Relaxed structures: P-4m2 AlInAs2(100) [zincblende (110)] on Fm-3m CaS(100)

2 cells of AlInAs2(100) on 3 of CaS(100), with [010] along [011]; the film is strained by +2.2% and −2.9% in the plane and −0.2% along its normal. The learned potential PET-MAD placed the film on the substrate, for up to three pairs of terminations. DFT then relaxed up to 6 Å on each side of the interface, with the rest of the substrate held and the rest of the film rigid, and the same atoms of each slab alone.

The interface (12 Al, 24 As, 21 Ca, 12 In and 21 S atoms), relaxed in r2SCAN+rVV10:
90
Lattice="4.0193 0 0 0 12.0579 0 0 0 56" pbc="T T F"
S 2.013 2.008 6.59
S 2.013 6.027 6.59
S 2.013 10.046 6.59
Ca 0.003 4.017 6.671
Ca 0.003 8.036 6.671
Ca 0.003 12.055 6.671
Ca 2.012 2.009 9.43
Ca 2.012 6.028 9.43
Ca 2.012 10.047 9.43
S 0.001 -0.001 9.465
S 0.001 4.019 9.465
S 0.001 8.038 9.465
Ca 0 0 12.287
S 2.01 2.01 12.287
Ca 0 4.019 12.287
S 2.01 6.029 12.287
Ca 0 8.039 12.287
S 2.01 10.048 12.287
S 0 0 15.129
Ca 2.01 2.01 15.129
S 0 4.019 15.129
Ca 2.01 6.029 15.129
S 0 8.039 15.129
Ca 2.01 10.048 15.129
Ca 0 0 17.971
S 2.01 2.01 17.971
Ca 0 4.019 17.971
S 2.01 6.029 17.971
Ca 0 8.039 17.971
S 2.01 10.048 17.971
S 0.001 12.046 20.744
Ca 2.011 2.008 20.763
Ca 2.011 6.006 20.815
Ca 2.011 10.061 20.809
S 0.001 4.064 20.868
S 0.001 7.986 20.85
S 2.012 1.953 23.448
Ca 0.002 0.014 23.559
S 2.011 10.106 23.594
Ca 0.002 8.18 23.663
Ca 0.003 3.806 23.784
S 2.013 5.886 24.153
As 0.003 1.866 26.356
Al 2.015 6.595 26.427
As 0.005 7.942 26.488
Al 2.012 0.758 27.112
As 2.015 5.06 28.459
In 0.005 3.416 28.555
In 0.005 9.378 28.591
As 2.014 11.035 28.722
As 0.005 1.805 30.643
Al 2.015 6.36 30.61
Al 2.015 0.398 30.724
As 0.005 7.78 30.665
In 0.004 3.37 32.731
As 2.014 5.035 32.733
In 0.004 9.399 32.731
As 2.014 11.064 32.733
Al 2.016 0.358 34.799
As 0.007 1.758 34.797
Al 2.016 6.387 34.799
As 0.007 7.787 34.797
In 0.004 3.37 36.863
As 2.014 5.035 36.865
In 0.004 9.399 36.863
As 2.014 11.064 36.865
Al 2.016 0.358 38.93
As 0.007 1.758 38.929
Al 2.016 6.387 38.93
As 0.007 7.787 38.929
In 0.004 3.37 40.994
As 2.014 5.035 40.996
In 0.004 9.399 40.994
As 2.014 11.064 40.996
Al 2.016 0.358 43.062
As 0.007 1.758 43.061
Al 2.016 6.387 43.062
As 0.007 7.787 43.061
In 0.009 3.387 45.096
As 2.02 5.063 45.142
In 0.009 9.415 45.096
As 2.02 11.092 45.142
As 0.013 1.766 47.186
As 0.013 7.795 47.186
Al 2.023 0.359 47.264
Al 2.023 6.388 47.264
In 0.008 3.814 48.756
In 0.008 9.843 48.756
As 2.02 5.245 49.439
As 2.02 11.274 49.439

The strained slab of P-4m2 AlInAs2(100) [zincblende (110)] alone (12 Al, 24 As and 12 In atoms), relaxed in r2SCAN+rVV10:
48
Lattice="4.0193 0 0 0 12.0579 0 0 0 38.4" pbc="T T F"
As 0.007 1.891 7.585
As 0.006 7.92 7.585
Al 2.017 0.774 8.373
Al 2.016 6.804 8.373
In 0.008 3.336 9.811
In 0.008 9.365 9.812
As 2.017 5 10.004
As 2.017 11.028 10.004
Al 2.016 0.371 12.049
As 0.006 1.793 11.977
Al 2.016 6.399 12.048
As 0.006 7.822 11.977
In 0.003 3.365 14.084
As 2.014 5.031 14.086
In 0.003 9.395 14.084
As 2.014 11.059 14.086
Al 2.015 0.354 16.152
As 0.006 1.754 16.15
Al 2.015 6.383 16.152
As 0.006 7.783 16.15
In 0.003 3.365 18.216
As 2.014 5.031 18.218
In 0.003 9.395 18.216
As 2.014 11.059 18.218
Al 2.015 0.354 20.284
As 0.006 1.754 20.282
Al 2.015 6.383 20.284
As 0.006 7.783 20.282
In 0.003 3.365 22.348
As 2.014 5.031 22.349
In 0.003 9.395 22.348
As 2.014 11.059 22.349
Al 2.015 0.354 24.415
As 0.006 1.754 24.414
Al 2.015 6.383 24.415
As 0.006 7.783 24.414
In 0.008 3.382 26.449
In 0.008 9.411 26.449
As 2.019 5.058 26.495
As 2.019 11.087 26.495
As 0.012 1.762 28.54
As 0.012 7.79 28.54
Al 2.022 0.355 28.617
Al 2.022 6.384 28.617
In 0.008 3.81 30.109
In 0.008 9.839 30.109
As 2.019 5.24 30.792
As 2.019 11.269 30.792

The interface (12 Al, 24 As, 21 Ca, 12 In and 21 S atoms), relaxed in r2SCAN+rVV10:
90
Lattice="4.0193 0 0 0 12.0579 0 0 0 56" pbc="T T F"
S 2.013 2.008 6.592
S 2.013 6.027 6.592
S 2.013 10.046 6.592
Ca 0.003 4.017 6.674
Ca 0.003 8.036 6.674
Ca 0.003 12.055 6.674
Ca 2.012 2.009 9.432
Ca 2.012 6.028 9.432
Ca 2.012 10.047 9.432
S 0.001 -0.001 9.467
S 0.001 4.019 9.467
S 0.001 8.038 9.467
Ca 0 0 12.29
S 2.01 2.01 12.29
Ca 0 4.019 12.29
S 2.01 6.029 12.29
Ca 0 8.039 12.29
S 2.01 10.048 12.29
S 0 0 15.132
Ca 2.01 2.01 15.132
S 0 4.019 15.132
Ca 2.01 6.029 15.132
S 0 8.039 15.132
Ca 2.01 10.048 15.132
Ca 0 0 17.974
S 2.01 2.01 17.974
Ca 0 4.019 17.974
S 2.01 6.029 17.974
Ca 0 8.039 17.974
S 2.01 10.048 17.974
Ca 2.009 6.032 20.745
S 0 3.983 20.775
S 0 8.065 20.765
Ca 2.009 10.035 20.843
S 0 0.011 20.907
Ca 2.01 2.02 20.858
S 2.009 6.056 23.43
Ca 4.019 4.138 23.582
Ca 4.019 7.906 23.572
S 2.009 9.911 23.734
Ca 4.019 0.02 23.773
S 2.009 2.098 23.933
As 4.018 4.969 26.357
In 2.008 3.347 26.553
In 2.008 9.798 26.553
As 4.017 11.359 26.564
As 2.006 7.768 28.269
Al 4.016 6.318 28.377
As 2.006 1.743 28.592
Al 4.016 0.369 28.699
As 4.014 5.1 30.54
In 2.006 9.31 30.463
In 2.005 3.442 30.571
As 4.016 10.97 30.641
Al 4.015 0.378 32.618
As 2.006 1.777 32.616
Al 4.015 6.407 32.618
As 2.006 7.806 32.616
In 2.003 3.389 34.682
As 4.013 5.054 34.684
In 2.003 9.418 34.682
As 4.013 11.083 34.684
Al 4.015 0.378 36.749
As 2.006 1.777 36.748
Al 4.015 6.407 36.749
As 2.006 7.806 36.748
In 2.003 3.389 38.813
As 4.013 5.054 38.815
In 2.003 9.418 38.813
As 4.013 11.083 38.815
Al 4.015 0.378 40.881
As 2.006 1.777 40.88
Al 4.015 6.407 40.881
As 2.006 7.806 40.88
In 2.003 3.389 42.945
As 4.013 5.054 42.947
In 2.003 9.418 42.945
As 4.013 11.083 42.947
Al 4.016 0.397 44.984
As 2.007 1.81 45.043
Al 4.016 6.426 44.984
As 2.007 7.839 45.043
As 0.002 5.029 47.019
As 0.002 11.058 47.019
In 2.013 3.362 47.208
In 2.013 9.391 47.208
Al 4.015 0.787 48.66
Al 4.015 6.816 48.66
As 2.007 1.904 49.425
As 2.007 7.933 49.425

The strained slab of P-4m2 AlInAs2(100) [zincblende (110)] alone (12 Al, 24 As and 12 In atoms), relaxed in r2SCAN+rVV10:
48
Lattice="4.0193 0 0 0 12.0579 0 0 0 38.4" pbc="T T F"
As 4.015 5.26 7.608
As 4.013 11.289 7.608
In 2.003 3.83 8.289
In 2.002 9.859 8.29
Al 4.016 0.374 9.784
Al 4.019 6.403 9.784
As 2.006 1.78 9.858
As 2.008 7.81 9.858
In 2.003 3.4 11.948
As 4.014 5.077 11.906
In 2.004 9.43 11.948
As 4.014 11.105 11.906
Al 4.01 0.371 13.985
As 2.001 1.771 13.983
Al 4.01 6.4 13.985
As 2.001 7.8 13.983
In 1.998 3.383 16.049
In 1.998 9.412 16.049
As 4.009 5.048 16.051
As 4.009 11.077 16.051
Al 4.01 0.371 18.117
As 2.001 1.771 18.115
Al 4.01 6.4 18.117
As 2.001 7.8 18.115
In 1.998 3.383 20.18
As 4.009 5.048 20.183
In 1.998 9.412 20.18
As 4.009 11.077 20.183
Al 4.01 0.371 22.248
As 2.001 1.771 22.247
Al 4.01 6.4 22.248
As 2.001 7.8 22.247
In 1.998 3.383 24.312
As 4.009 5.048 24.314
In 1.998 9.412 24.312
As 4.009 11.077 24.314
Al 4.012 0.391 26.352
As 2.003 1.804 26.411
Al 4.012 6.42 26.352
As 2.003 7.833 26.411
As 4.017 5.022 28.386
As 4.017 11.051 28.386
In 2.008 3.355 28.575
In 2.008 9.384 28.575
Al 4.01 0.781 30.027
Al 4.01 6.81 30.027
As 2.002 1.897 30.792
As 2.002 7.926 30.792
